Relaxed point defects in TiSe3 (P21/m)

Each is one defect in a periodic cell, named by the atoms that it adds and removes. Nearby atoms may have rearranged, and its site needn't be the most stable one. Unless it was free, the lattice is the bulk crystal's, which may come from another functional.

One Ti vacancy (Se48Ti15), relaxed in r2SCAN+rVV10:
63
Lattice="-1.1657 7.1027 9.206 1.1657 7.1027 -9.206 -10.6563 -7.1027 0.1112" pbc="T T T"
Se 0.815 6.238 -7.568
Se -4.715 2.695 -7.462
Ti -3.439 4.445 -6.016
Se -9.089 1.016 -5.77
Se -0.767 4.435 -5.062
Se -6.047 0.901 -4.979
Se -6.121 4.437 -5.016
Se -0.837 8.021 -4.959
Se -3.41 2.686 -4.113
Se -3.38 6.238 -4.146
Se -8.746 -1.013 -4.02
Se -8.761 2.779 -3.963
Ti -0.757 2.671 -3.16
Ti -6.052 -0.877 -3.135
Ti -6.034 2.644 -3.114
Ti -6.083 6.226 -3.115
Ti -0.716 6.173 -3.134
Ti -0.738 9.817 -3.111
Se -4.861 0.887 -1.577
Se -1.877 4.428 -1.557
Se -4.868 4.467 -1.628
Se -4.853 7.997 -1.64
Se -10.207 -2.672 -1.521
Se -7.181 -2.658 -1.541
Se -10.187 0.892 -1.54
Se -7.178 0.871 -1.548
Se -1.878 0.913 -1.545
Se -7.187 4.41 -1.535
Se -10.213 4.474 -1.521
Se -7.165 7.985 -1.491
Se -1.843 7.984 -1.545
Se -1.88 11.571 -1.536
Se -8.755 5.831 1.419
Se -3.456 -0.896 1.609
Se -5.701 2.721 1.63
Se -3.488 6.209 1.613
Se -3.563 9.758 1.572
Se -0.431 9.815 1.62
Se -10.49 -4.303 1.745
Se -8.815 -1.026 1.679
Se -5.777 -0.857 1.664
Se -8.784 2.453 1.655
Se -3.368 2.668 1.651
Se -5.821 6.268 1.713
Se -0.472 6.292 1.652
Ti -4.617 0.909 3.16
Ti -9.852 4.394 3.223
Ti -4.573 4.462 3.192
Ti -4.622 8.008 3.21
Ti -9.925 0.893 3.287
Ti -9.96 -2.509 3.368
Se -7.252 0.886 4.196
Se -7.232 4.42 4.194
Se -1.926 4.473 4.177
Se -1.945 8.007 4.158
Se -4.543 2.666 5.071
Se -4.577 6.229 5.094
Se -9.918 -0.814 5.239
Se -9.894 2.645 5.155
Ti -7.235 2.662 6.087
Ti -1.932 6.253 6.071
Se -6.027 4.429 7.579
Se -11.386 0.921 7.673

Sc in place of one Ti atom (ScSe72Ti23, charge -1), relaxed in r2SCAN+rVV10:
96
Lattice="6.4938 -7.1027 -9.2616 6.4938 7.1027 -9.2616 9.4906 -7.1027 9.0948" pbc="T T T"
Se 12.515 -0.98 -16.973
Se 11.055 -2.665 -14.368
Se 16.399 -2.665 -14.423
Se 11.008 0.888 -14.359
Se 13.752 -0.95 -13.476
Ti 11.075 -4.435 -12.472
Ti 16.409 -4.436 -12.529
Ti 11.07 -0.889 -12.479
Se 12.275 -2.669 -10.962
Se 12.283 0.882 -10.994
Se 9.944 -2.656 -10.87
Se 15.287 -2.658 -10.922
Se 9.95 0.896 -10.859
Se 8.372 -8.105 -7.832
Se 13.686 -7.996 -7.776
Se 19.027 -7.995 -7.823
Se 19.029 -4.452 -7.821
Se 13.688 -4.448 -7.775
Se 8.373 -4.343 -7.832
Se 13.693 -0.895 -7.779
Se 11.35 -7.977 -7.667
Se 16.69 -7.982 -7.734
Se 11.352 -4.437 -7.668
Se 16.691 -4.434 -7.736
Se 6.021 -4.328 -7.712
Se 8.365 -0.865 -7.716
Se 11.36 -0.883 -7.682
Se 8.366 2.622 -7.716
Se 11.36 2.672 -7.683
Se 6.035 -0.849 -7.62
Se 6.037 2.643 -7.621
Sc 7.248 -6.214 -6.176
Ti 12.555 -6.215 -6.157
Ti 17.901 -6.215 -6.215
Ti 12.565 -2.666 -6.173
Ti 17.896 -2.667 -6.229
Ti 12.566 0.887 -6.175
Ti 7.24 -2.656 -6.136
Ti 7.24 0.888 -6.107
Ti 7.241 4.431 -6.137
Se 15.224 -9.768 -5.221
Se 9.959 -6.214 -5.15
Se 15.223 -6.215 -5.212
Se 9.905 -2.662 -5.161
Se 15.224 -2.661 -5.22
Se 9.906 0.888 -5.155
Se 4.562 -2.661 -5.107
Se 4.561 0.888 -5.098
Se 12.597 -7.999 -4.272
Se 17.894 -7.998 -4.33
Se 12.598 -4.43 -4.272
Se 17.895 -4.431 -4.329
Se 12.587 -0.886 -4.282
Se 7.259 -4.376 -4.214
Se 7.255 -0.879 -4.227
Se 7.255 2.656 -4.228
Ti 15.24 -11.54 -3.325
Ti 9.922 -7.993 -3.27
Ti 15.239 -7.993 -3.325
Ti 9.922 -4.435 -3.27
Ti 15.239 -4.435 -3.324
Ti 9.915 -0.889 -3.267
Ti 15.24 -0.889 -3.325
Ti 4.577 -4.434 -3.217
Ti 4.582 -0.89 -3.211
Se 11.124 -9.777 -1.751
Se 16.443 -9.77 -1.822
Se 16.446 -6.221 -1.818
Se 11.125 -2.665 -1.751
Se 16.443 -2.672 -1.821
Se 11.119 0.882 -1.754
Se 14.113 -9.759 -1.726
Se 8.786 -6.207 -1.688
Se 11.122 -6.221 -1.745
Se 14.113 -6.208 -1.72
Se 5.782 -2.671 -1.701
Se 8.793 -2.653 -1.659
Se 14.113 -2.656 -1.726
Se 5.787 0.882 -1.704
Se 8.787 0.896 -1.665
Se 14.116 0.895 -1.719
Se 3.451 -2.656 -1.609
Se 3.456 0.896 -1.602
Se 12.532 -8 1.429
Se 12.532 -4.445 1.43
Se 10.199 -7.984 1.522
Se 7.199 -4.446 1.483
Se 10.199 -4.433 1.523
Ti 11.404 -6.216 3.032
Ti 11.402 -2.662 3.033
Ti 6.071 -2.662 3.088
Se 8.731 -6.215 4.043
Se 11.413 -7.99 4.924
Se 11.412 -4.44 4.924
Se 6.092 -4.441 4.979
Se 9.951 -6.221 7.437

One Se vacancy (Se35Ti12), loosely relaxed in r2SCAN+rVV10:
47
Lattice="-4.1625 0 -9.1504 0 -10.654 0 -10.6563 0 0.1112" pbc="T T T"
Se -7.598 -8.02 -7.558
Se -7.598 -0.915 -7.554
Se -12.934 -8.027 -7.525
Se -9.931 -7.967 -7.46
Se -4.608 -7.973 -7.499
Se -12.934 -4.476 -7.499
Se -7.578 -4.467 -7.536
Se -9.907 -4.422 -7.458
Se -4.605 -4.421 -7.498
Se -12.935 -0.925 -7.527
Se -9.931 -0.874 -7.461
Se -4.607 -0.876 -7.495
Ti -8.742 -9.768 -5.953
Ti -3.382 -9.772 -6.017
Ti -3.387 -6.231 -5.998
Ti -3.385 -2.663 -5.995
Ti -8.716 -6.226 -5.939
Ti -8.718 -2.658 -5.941
Se -11.391 -9.772 -4.986
Se -6.065 -9.773 -4.984
Se -11.391 -6.181 -4.971
Se -6.061 -6.233 -4.972
Se -11.391 -2.71 -4.972
Se -6.062 -2.659 -4.971
Se -3.354 -8.024 -4.088
Se -8.709 -4.437 -4.057
Se -3.379 -4.443 -4.112
Se -3.351 -0.859 -4.091
Se -8.735 -8.015 -4.032
Se -8.737 -0.86 -4.032
Ti -11.378 -7.959 -3.116
Ti -6.05 -8.01 -3.082
Ti -11.38 -4.436 -3.051
Ti -6.051 -4.443 -3.094
Ti -11.373 -0.917 -3.12
Ti -6.052 -0.876 -3.082
Se -4.851 -9.772 -1.568
Se -1.849 -6.256 -1.563
Se -10.177 -6.245 -1.555
Se -4.845 -6.223 -1.586
Se -4.848 -2.67 -1.582
Se -1.853 -2.619 -1.571
Se -11.329 -9.771 -1.462
Se -7.186 -9.764 -1.501
Se -7.179 -6.213 -1.486
Se -7.182 -2.656 -1.491
Se -10.18 -2.634 -1.543

One Se vacancy (Se35Ti12, charge +2), loosely relaxed in r2SCAN+rVV10:
47
Lattice="-4.1625 0 -9.1504 0 -10.654 0 -10.6563 0 0.1112" pbc="T T T"
Se -7.604 -7.978 -7.59
Se -4.626 -7.939 -7.574
Se -7.615 -4.46 -7.56
Se -7.624 -0.936 -7.6
Se -4.643 -0.914 -7.569
Se -12.956 -4.464 -7.506
Se -9.954 -4.415 -7.47
Se -4.639 -4.422 -7.503
Se -12.943 -8.068 -7.418
Se -9.941 -8.014 -7.418
Se -12.957 -0.865 -7.448
Se -9.954 -0.812 -7.394
Ti -8.549 -9.752 -5.975
Ti -3.629 -9.778 -6.024
Ti -8.74 -6.191 -5.964
Ti -3.426 -6.204 -6.01
Ti -8.739 -2.673 -5.963
Ti -3.423 -2.681 -6.012
Se -6.087 -9.769 -4.989
Se -6.093 -6.224 -4.973
Se -6.093 -2.657 -4.972
Se -11.423 -6.253 -4.942
Se -11.417 -2.63 -4.946
Se -8.825 -8.01 -4.095
Se -3.318 -8.027 -4.148
Se -8.75 -4.436 -4.056
Se -3.393 -4.438 -4.109
Se -8.812 -0.858 -4.091
Se -3.297 -0.851 -4.149
Ti -6.09 -7.99 -3.079
Ti -6.087 -4.439 -3.087
Ti -6.102 -0.886 -3.078
Ti -11.415 -7.87 -2.961
Ti -11.406 -4.441 -3.042
Ti -11.419 -1.015 -2.961
Se -10.196 -9.786 -1.684
Se -4.865 -9.777 -1.626
Se -1.869 -9.746 -1.569
Se -4.874 -6.232 -1.595
Se -4.862 -2.66 -1.617
Se -7.195 -9.746 -1.452
Se -10.193 -6.2 -1.505
Se -7.204 -6.208 -1.476
Se -1.884 -6.169 -1.522
Se -10.181 -2.71 -1.524
Se -1.87 -2.68 -1.499
Se -7.19 -2.64 -1.452

One Se vacancy (Se35Ti12, charge -2), loosely relaxed in r2SCAN+rVV10:
47
Lattice="-4.1625 0 -9.1504 0 -10.654 0 -10.6563 0 0.1112" pbc="T T T"
Se -7.498 -7.946 -7.576
Se -4.744 -7.949 -7.57
Se -4.752 -0.942 -7.576
Se -12.958 -4.419 -7.524
Se -9.947 -4.45 -7.489
Se -7.608 -4.445 -7.548
Se -4.636 -4.447 -7.507
Se -7.435 -0.931 -7.538
Se -12.912 -8.064 -7.418
Se -9.985 -0.787 -7.357
Se -9.986 -8.111 -7.34
Se -12.86 -0.751 -7.304
Ti -3.63 -9.761 -6.1
Ti -8.556 -9.781 -6.037
Ti -8.743 -6.253 -5.979
Ti -3.424 -6.249 -6.04
Ti -8.726 -2.625 -6.005
Ti -3.438 -2.618 -6.035
Se -6.087 -6.228 -4.96
Se -6.091 -9.754 -4.944
Se -11.419 -6.264 -4.944
Se -6.09 -2.674 -4.937
Se -11.427 -2.618 -4.931
Se -3.311 -8.048 -4.179
Se -3.384 -4.438 -4.167
Se -8.797 -8.038 -4.107
Se -8.761 -4.427 -4.11
Se -8.798 -0.862 -4.088
Se -3.358 -0.842 -4.145
Ti -6.083 -0.868 -3.072
Ti -6.102 -7.943 -3.023
Ti -11.401 -4.479 -3.028
Ti -6.088 -4.479 -3.044
Ti -11.426 -1.003 -2.978
Ti -11.409 -7.857 -2.914
Se -10.19 -9.777 -1.673
Se -4.857 -9.753 -1.597
Se -1.884 -9.767 -1.555
Se -7.357 -6.203 -1.564
Se -4.786 -6.22 -1.623
Se -2.006 -6.204 -1.608
Se -4.851 -2.659 -1.607
Se -10.092 -6.187 -1.539
Se -10.176 -2.689 -1.531
Se -1.884 -2.699 -1.506
Se -7.205 -2.65 -1.457
Se -7.208 -9.758 -1.424

One Se vacancy (Se35Ti12, charge +1, atomic moments summing to 0.8 μB), relaxed in r2SCAN+rVV10:
47
Lattice="-4.1625 0 -9.1504 0 -10.654 0 -10.6563 0 0.1112" pbc="T T T"
Se -4.576 -7.961 -7.618
Se -7.617 -4.448 -7.559
Se -7.603 -0.925 -7.583
Se -4.625 -0.921 -7.57
Se -9.902 -8.017 -7.465
Se -7.556 -7.958 -7.537
Se -12.963 -4.461 -7.509
Se -9.955 -4.42 -7.466
Se -4.643 -4.434 -7.498
Se -12.936 -0.856 -7.415
Se -9.943 -0.823 -7.406
Se -12.89 -8.062 -7.343
Ti -8.562 -9.751 -5.967
Ti -3.577 -9.778 -6
Ti -8.738 -6.196 -5.959
Ti -3.429 -6.215 -6.005
Ti -8.74 -2.666 -5.958
Ti -3.43 -2.676 -6.005
Se -6.08 -9.769 -4.985
Se -6.094 -6.225 -4.974
Se -6.094 -2.657 -4.973
Se -11.425 -6.254 -4.942
Se -11.423 -2.626 -4.946
Se -8.818 -8.017 -4.1
Se -3.361 -8.024 -4.134
Se -8.754 -4.433 -4.058
Se -3.403 -4.44 -4.111
Se -8.8 -0.85 -4.096
Se -3.339 -0.858 -4.137
Ti -6.086 -7.993 -3.082
Ti -6.09 -4.438 -3.091
Ti -6.095 -0.88 -3.083
Ti -11.431 -7.929 -2.989
Ti -11.414 -4.441 -3.047
Ti -11.433 -0.959 -2.994
Se -10.202 -9.775 -1.668
Se -4.869 -9.777 -1.609
Se -4.886 -6.231 -1.58
Se -1.902 -6.191 -1.557
Se -4.874 -2.662 -1.6
Se -1.878 -9.759 -1.536
Se -7.207 -9.748 -1.463
Se -10.207 -6.214 -1.529
Se -7.226 -6.208 -1.5
Se -10.194 -2.678 -1.539
Se -1.886 -2.671 -1.536
Se -7.21 -2.641 -1.475

One Se vacancy (Se35Ti12), loosely relaxed in HSE06:
47
Lattice="-4.1625 0 -9.1504 0 -10.654 0 -10.6563 0 0.1112" pbc="T T T"
Se -12.933 -8.019 -7.468
Se -7.598 -8.014 -7.502
Se -4.594 -7.97 -7.458
Se -12.937 -4.472 -7.454
Se -7.578 -4.466 -7.492
Se -4.596 -4.421 -7.465
Se -12.934 -0.927 -7.473
Se -7.599 -0.92 -7.499
Se -4.594 -0.879 -7.457
Se -9.917 -7.964 -7.421
Se -9.894 -4.423 -7.43
Se -9.918 -0.88 -7.423
Ti -3.379 -9.772 -6.001
Ti -3.39 -6.223 -5.978
Ti -3.39 -2.665 -5.975
Ti -8.741 -9.768 -5.938
Ti -8.719 -6.218 -5.92
Ti -8.721 -2.665 -5.921
Se -11.387 -9.772 -4.972
Se -6.064 -9.772 -4.972
Se -11.392 -6.175 -4.975
Se -6.064 -6.229 -4.965
Se -11.393 -2.715 -4.972
Se -6.066 -2.661 -4.966
Se -3.354 -8.024 -4.103
Se -8.709 -4.439 -4.059
Se -3.38 -4.443 -4.117
Se -3.351 -0.86 -4.103
Se -8.734 -8.015 -4.045
Se -8.736 -0.864 -4.044
Ti -6.052 -8.004 -3.099
Ti -11.379 -7.946 -3.137
Ti -11.383 -4.44 -3.077
Ti -6.053 -4.443 -3.108
Ti -11.375 -0.929 -3.132
Ti -6.054 -0.883 -3.099
Se -7.172 -9.764 -1.555
Se -4.872 -9.774 -1.612
Se -10.187 -6.236 -1.59
Se -4.855 -6.222 -1.616
Se -1.846 -6.241 -1.615
Se -10.19 -2.653 -1.579
Se -4.858 -2.673 -1.613
Se -1.849 -2.639 -1.622
Se -11.338 -9.763 -1.502
Se -7.177 -6.211 -1.532
Se -7.18 -2.657 -1.536

One interstitial H atom (HSe36Ti12, charge +1), loosely relaxed in r2SCAN+rVV10:
49
Lattice="-4.1625 0 -9.1504 0 -10.654 0 -10.6563 0 0.1112" pbc="T T T"
Se -4.561 -7.967 -7.56
Se -12.884 -7.983 -7.495
Se -7.607 -7.984 -7.526
Se -9.939 -7.929 -7.488
Se -12.92 -4.456 -7.491
Se -9.935 -4.39 -7.457
Se -7.599 -4.436 -7.54
Se -4.6 -4.408 -7.507
Se -12.887 -0.935 -7.523
Se -9.934 -0.855 -7.48
Se -7.6 -0.879 -7.535
Se -4.561 -0.848 -7.496
Ti -3.21 -9.779 -6.015
Ti -8.809 -9.733 -5.959
Ti -3.388 -6.189 -5.997
Ti -3.378 -2.662 -5.998
H -5.3 -9.313 -5.913
Ti -8.747 -6.176 -5.942
Ti -8.734 -2.64 -5.945
Se -6.084 -6.214 -4.978
Se -6.067 -2.649 -4.986
Se -11.376 -9.754 -4.922
Se -6.358 -9.74 -4.884
Se -11.412 -6.19 -4.92
Se -11.401 -2.648 -4.92
Se -3.412 -7.995 -4.132
Se -3.392 -4.423 -4.102
Se -3.394 -0.859 -4.121
Se -8.78 -7.936 -4.04
Se -8.718 -4.408 -4.049
Se -8.736 -0.878 -4.045
Ti -6.062 -4.422 -3.096
Ti -6.049 -0.933 -3.057
Ti -11.405 -7.956 -3.027
Ti -6.099 -7.922 -3.031
Ti -11.395 -4.41 -3.028
Ti -11.396 -0.869 -3.021
Se -4.865 -9.762 -1.593
Se -4.854 -6.192 -1.569
Se -4.836 -2.677 -1.58
Se -10.196 -9.757 -1.523
Se -7.197 -9.744 -1.481
Se -1.871 -9.725 -1.538
Se -10.197 -6.205 -1.519
Se -7.196 -6.16 -1.463
Se -1.874 -6.172 -1.536
Se -10.178 -2.657 -1.528
Se -7.174 -2.642 -1.466
Se -1.853 -2.621 -1.516

One interstitial H atom (HSe36Ti12, charge -1), loosely relaxed in r2SCAN+rVV10:
49
Lattice="-4.1625 0 -9.1504 0 -10.654 0 -10.6563 0 0.1112" pbc="T T T"
Se -9.978 -7.994 -7.453
Se -7.627 -7.996 -7.516
Se -4.644 -8.001 -7.497
Se -7.61 -4.46 -7.475
Se -9.956 -4.425 -7.506
Se -4.621 -4.436 -7.536
Se -12.948 -0.899 -7.478
Se -9.964 -0.884 -7.47
Se -7.621 -0.9 -7.518
Se -4.629 -0.883 -7.505
Se -12.95 -7.986 -7.445
Se -12.937 -4.446 -7.44
Ti -3.427 -9.769 -5.983
Ti -3.444 -6.21 -5.983
Ti -3.43 -2.664 -5.989
Ti -8.77 -9.766 -5.938
Ti -8.783 -6.226 -5.934
Ti -8.766 -2.666 -5.925
Se -6.116 -9.786 -4.951
Se -6.107 -2.664 -4.975
Se -11.428 -9.776 -4.897
Se -11.423 -6.203 -4.895
Se -6.117 -6.214 -4.95
Se -11.413 -2.665 -4.908
Se -3.429 -7.99 -4.096
Se -8.774 -4.45 -4.066
Se -3.409 -4.438 -4.118
Se -8.77 -0.873 -4.063
Se -3.397 -0.885 -4.116
Se -8.759 -7.994 -4.042
Ti -6.105 -7.995 -3.084
Ti -6.128 -4.397 -3.05
Ti -11.417 -7.987 -3.029
Ti -11.372 -4.393 -2.972
Ti -11.391 -0.928 -2.975
Ti -6.15 -0.928 -3.032
Se -4.636 -2.663 -1.754
Se -4.915 -9.788 -1.55
Se -1.898 -6.195 -1.556
Se -7.427 -2.682 -1.645
Se -10.223 -9.762 -1.484
Se -7.252 -9.756 -1.471
Se -1.906 -9.759 -1.548
Se -10.216 -6.22 -1.471
Se -7.246 -6.222 -1.493
Se -4.911 -6.202 -1.546
Se -10.085 -2.651 -1.499
Se -1.865 -2.66 -1.528
H -5.115 -2.68 -0.332

One interstitial H atom (HSe72Ti24, atomic moments summing to 0.7 μB), loosely relaxed in r2SCAN+rVV10:
97
Lattice="6.4938 -7.1027 -9.2616 6.4938 7.1027 -9.2616 9.4906 -7.1027 9.0948" pbc="T T T"
Se 12.527 -0.882 -16.89
Se 11.074 -2.663 -14.357
Se 16.405 -2.662 -14.401
Se 11.061 0.884 -14.353
Se 13.738 -0.873 -13.499
Ti 16.371 -4.449 -12.509
Ti 11.104 -4.423 -12.449
Ti 11.105 -0.902 -12.449
Se 15.121 -2.661 -11.076
Se 9.969 -2.657 -10.877
Se 12.346 -2.667 -10.943
Se 9.953 0.887 -10.866
Se 12.284 0.888 -10.948
H 17.437 -2.687 -9.707
Se 13.692 -7.996 -7.769
Se 19.021 -7.995 -7.817
Se 19.031 -4.452 -7.791
Se 13.698 -4.445 -7.759
Se 13.695 -0.899 -7.766
Se 8.366 -7.999 -7.719
Se 11.36 -7.982 -7.67
Se 16.688 -7.983 -7.72
Se 8.37 -4.441 -7.718
Se 11.365 -4.431 -7.679
Se 16.69 -4.427 -7.74
Se 8.366 -0.899 -7.723
Se 11.362 -0.883 -7.676
Se 8.366 2.66 -7.72
Se 11.36 2.669 -7.672
Se 6.035 -4.428 -7.635
Se 6.032 -0.884 -7.63
Se 6.033 2.672 -7.629
Ti 12.569 -6.212 -6.165
Ti 17.893 -6.221 -6.21
Ti 12.566 -2.664 -6.162
Ti 17.89 -2.662 -6.207
Ti 12.569 0.884 -6.169
Ti 7.234 -6.209 -6.127
Ti 7.238 -2.663 -6.116
Ti 7.234 0.882 -6.128
Ti 7.236 4.439 -6.114
Se 15.222 -9.765 -5.201
Se 15.229 -6.217 -5.2
Se 9.894 -2.663 -5.154
Se 15.222 -2.663 -5.201
Se 9.884 0.889 -5.151
Se 9.883 -6.215 -5.149
Se 4.565 -2.662 -5.093
Se 4.566 0.893 -5.092
Se 12.594 -7.98 -4.281
Se 17.916 -7.992 -4.328
Se 12.579 -4.439 -4.27
Se 17.903 -4.44 -4.321
Se 12.578 -0.886 -4.272
Se 7.25 -4.438 -4.226
Se 7.25 -0.887 -4.225
Se 7.244 2.65 -4.238
Ti 15.239 -11.53 -3.299
Ti 15.241 -7.999 -3.299
Ti 9.904 -4.437 -3.261
Ti 15.238 -4.44 -3.31
Ti 9.905 -0.886 -3.262
Ti 15.237 -0.884 -3.31
Ti 9.876 -7.978 -3.244
Ti 4.581 -4.441 -3.204
Ti 4.581 -0.882 -3.203
Se 11.355 -9.768 -1.889
Se 16.49 -9.771 -1.838
Se 16.441 -6.221 -1.797
Se 11.111 -2.667 -1.752
Se 16.44 -2.668 -1.802
Se 14.145 -9.761 -1.666
Se 8.768 -6.194 -1.652
Se 11.1 -6.224 -1.742
Se 14.109 -6.209 -1.709
Se 5.785 -2.668 -1.698
Se 8.779 -2.657 -1.662
Se 14.108 -2.656 -1.709
Se 5.789 0.878 -1.684
Se 8.767 0.877 -1.657
Se 11.1 0.893 -1.74
Se 14.107 0.895 -1.711
Se 3.454 -2.655 -1.601
Se 3.457 0.904 -1.605
Se 12.527 -4.446 1.444
Se 10.194 -7.979 1.533
Se 12.533 -7.995 1.459
Se 7.198 -4.447 1.491
Se 10.195 -4.429 1.541
Ti 11.402 -2.663 3.046
Ti 11.4 -6.207 3.05
Ti 6.072 -2.664 3.094
Se 8.734 -6.211 4.062
Se 11.412 -7.987 4.94
Se 11.422 -4.435 4.933
Se 6.099 -4.452 4.978
Se 9.946 -6.218 7.464
